Relaxed structures: P-3m1 Sc2C(0001) on P63/mmc SrCuAs(0001)

7 cells of Sc2C(0001) on 4 of SrCuAs(0001), with [41-50] along [11-20]; the film is strained by −3.5% and −3.5% in the plane and +0.7% along its normal. The learned potential PET-MAD placed the film on the substrate, for up to three pairs of terminations. DFT then relaxed up to 6 Å on each side of the interface, with the rest of the substrate held and the rest of the film rigid, and the same atoms of each slab alone.

The interface (24 As, 21 C, 24 Cu, 42 Sc and 24 Sr atoms), relaxed in r2SCAN+rVV10:
135
Lattice="-8.484 0 0 4.242 -7.3473 0 0 0 56" pbc="T T F"
Sr -4.182 -7.31 7.03
Sr -6.303 -3.636 7.03
As 2.095 -6.137 8.708
Cu -0.058 -4.932 8.722
As -0.026 -2.463 8.708
Cu -2.179 -1.258 8.722
As -2.114 -6.118 8.846
As -4.235 -2.444 8.846
Cu -4.187 -4.866 8.86
Cu -6.308 -1.192 8.86
Sr 0.011 -7.341 10.891
Sr -2.11 -3.667 10.891
Sr 2.11 -3.68 10.927
Sr -0.01 -0.006 10.927
Cu -2.121 -6.123 13.021
Cu 2.121 -6.123 13.021
As -4.242 -4.898 13.021
As 0 -4.898 13.021
Cu -4.242 -2.449 13.021
Cu 0 -2.449 13.021
As -6.363 -1.225 13.021
As -2.121 -1.225 13.021
Sr -2.121 -3.674 15.149
Sr 2.121 -3.674 15.149
Sr -4.242 0 15.149
Sr 0 0 15.149
As -2.121 -6.123 17.277
As 2.121 -6.123 17.277
Cu -4.242 -4.898 17.277
Cu 0 -4.898 17.277
As -4.242 -2.449 17.277
As 0 -2.449 17.277
Cu -6.363 -1.225 17.277
Cu -2.121 -1.225 17.277
Sr -2.121 -3.674 19.405
Sr 2.121 -3.674 19.405
Sr -4.242 0 19.405
Sr 0 0 19.405
Cu -2.121 -6.123 21.533
Cu 2.121 -6.123 21.533
As -4.242 -4.898 21.533
As 0 -4.898 21.533
Cu -4.242 -2.449 21.533
Cu 0 -2.449 21.533
As -6.363 -1.225 21.533
As -2.121 -1.225 21.533
Sr -2.121 -3.674 23.662
Sr 2.121 -3.674 23.662
Sr -4.242 0 23.662
Sr 0 0 23.662
As -2.121 -6.123 25.789
As 2.121 -6.123 25.789
Cu -4.242 -4.898 25.789
Cu 0 -4.898 25.789
As -4.242 -2.449 25.789
As 0 -2.449 25.789
Cu -6.363 -1.225 25.789
Cu -2.121 -1.225 25.789
Sr 0.016 -7.346 27.935
Sr -2.105 -3.673 27.936
Sr 2.107 -3.68 27.964
Sr -0.014 -0.006 27.964
Cu -2.183 -6.143 30.029
As -4.227 -4.909 30.003
Cu -4.304 -2.47 30.027
As -6.348 -1.234 30.001
Cu 2.133 -6.064 30.144
As 0.011 -4.9 30.061
Cu 0.012 -2.391 30.144
As -2.11 -1.228 30.055
Sr -2.172 -3.694 32.043
Sr -4.285 -0.022 32.035
Sc -2.373 -6.448 35.623
Sc 0.579 -5.44 35.637
Sc -4.806 -4.345 35.618
Sc 1.215 -2.258 35.617
Sc -1.237 -0.187 35.621
Sc -1.816 -3.33 35.688
Sc -4.209 -1.23 35.664
C -4.234 -6.114 36.765
C 1.828 -4.009 36.766
C -0.592 -1.91 36.824
C -6.055 -0.87 36.817
C 1.227 -7.168 36.856
C -1.196 -5.077 36.877
C -3.628 -2.977 36.876
Sc -0.593 -6.83 38.149
Sc 2.44 -5.758 38.099
Sc -3.024 -4.733 38.145
Sc 0.026 -3.666 38.129
Sc -5.455 -2.62 38.125
Sc -7.869 -0.507 38.104
Sc -2.403 -1.568 38.155
Sc 1.226 -7.22 41.146
Sc -4.228 -6.17 41.146
Sc -1.198 -5.12 41.146
Sc 1.832 -4.071 41.146
Sc -3.622 -3.021 41.146
Sc -0.592 -1.971 41.146
Sc -6.046 -0.922 41.146
C -0.59 -6.871 42.405
C 2.44 -5.821 42.405
C -3.014 -4.771 42.405
C 0.016 -3.722 42.405
C -5.438 -2.672 42.405
C -2.408 -1.623 42.405
C -7.862 -0.573 42.405
Sc -2.408 -6.522 43.66
Sc 0.622 -5.472 43.66
Sc -4.832 -4.423 43.66
Sc -1.802 -3.373 43.66
Sc 1.228 -2.323 43.66
Sc -4.226 -1.274 43.66
Sc -1.196 -0.224 43.66
Sc 1.243 -7.202 46.7
Sc -4.211 -6.153 46.7
Sc -1.181 -5.103 46.7
Sc 1.849 -4.053 46.7
Sc -3.605 -3.004 46.7
Sc -0.575 -1.954 46.7
Sc -6.029 -0.904 46.7
C -0.572 -6.854 47.985
C 2.458 -5.804 47.985
C -2.996 -4.755 47.985
C 0.034 -3.705 47.985
C -5.42 -2.655 47.985
C -2.39 -1.606 47.985
C -7.844 -0.556 47.985
Sc -2.391 -6.504 49.202
Sc 0.638 -5.454 49.202
Sc -4.815 -4.405 49.202
Sc -1.785 -3.355 49.202
Sc 1.245 -2.305 49.202
Sc -4.209 -1.256 49.202
Sc -1.179 -0.206 49.202

The strained slab of P-3m1 Sc2C(0001) alone (21 C and 42 Sc atoms), relaxed in r2SCAN+rVV10:
63
Lattice="-8.484 0 0 4.242 -7.3473 0 0 0 26.88" pbc="T T F"
Sc -2.099 -6.537 6.655
Sc 0.93 -5.488 6.655
Sc -4.524 -4.438 6.655
Sc -1.494 -3.389 6.655
Sc -6.947 -2.339 6.655
Sc -3.918 -1.289 6.655
Sc -0.887 -0.24 6.655
C 1.543 -7.237 7.821
C -3.911 -6.188 7.821
C -0.881 -5.138 7.821
C 2.149 -4.088 7.821
C -3.305 -3.039 7.821
C -0.275 -1.989 7.821
C -5.729 -0.94 7.821
Sc -0.274 -6.891 9.144
Sc 2.756 -5.842 9.144
Sc -2.698 -4.792 9.144
Sc 0.332 -3.743 9.144
Sc -5.122 -2.693 9.144
Sc -2.092 -1.643 9.144
Sc -7.546 -0.594 9.144
Sc 1.617 -7.252 12.157
Sc -3.837 -6.202 12.157
Sc -0.807 -5.153 12.157
Sc 2.223 -4.103 12.157
Sc -3.231 -3.053 12.157
Sc -0.201 -2.004 12.157
Sc -5.655 -0.954 12.157
C -0.199 -6.903 13.416
C 2.831 -5.853 13.416
C -2.623 -4.804 13.416
C 0.407 -3.754 13.416
C -5.047 -2.704 13.416
C -2.017 -1.655 13.416
C -7.471 -0.605 13.416
Sc -2.017 -6.554 14.671
Sc 1.013 -5.505 14.671
Sc -4.441 -4.455 14.671
Sc -1.411 -3.405 14.671
Sc -6.865 -2.356 14.671
Sc -3.835 -1.306 14.671
Sc -0.805 -0.256 14.671
Sc 1.635 -7.234 17.712
Sc -3.819 -6.185 17.712
Sc -0.789 -5.135 17.712
Sc 2.241 -4.086 17.712
Sc -3.213 -3.036 17.712
Sc -0.183 -1.986 17.712
Sc -5.638 -0.937 17.712
C -0.181 -6.886 18.996
C 2.849 -5.837 18.996
C -2.605 -4.787 18.996
C 0.425 -3.737 18.996
C -5.029 -2.688 18.996
C -1.999 -1.638 18.996
C -7.453 -0.589 18.996
Sc -2 -6.536 20.213
Sc 1.03 -5.487 20.213
Sc -4.424 -4.437 20.213
Sc -1.394 -3.387 20.213
Sc -6.848 -2.338 20.213
Sc -3.818 -1.288 20.213
Sc -0.788 -0.238 20.213
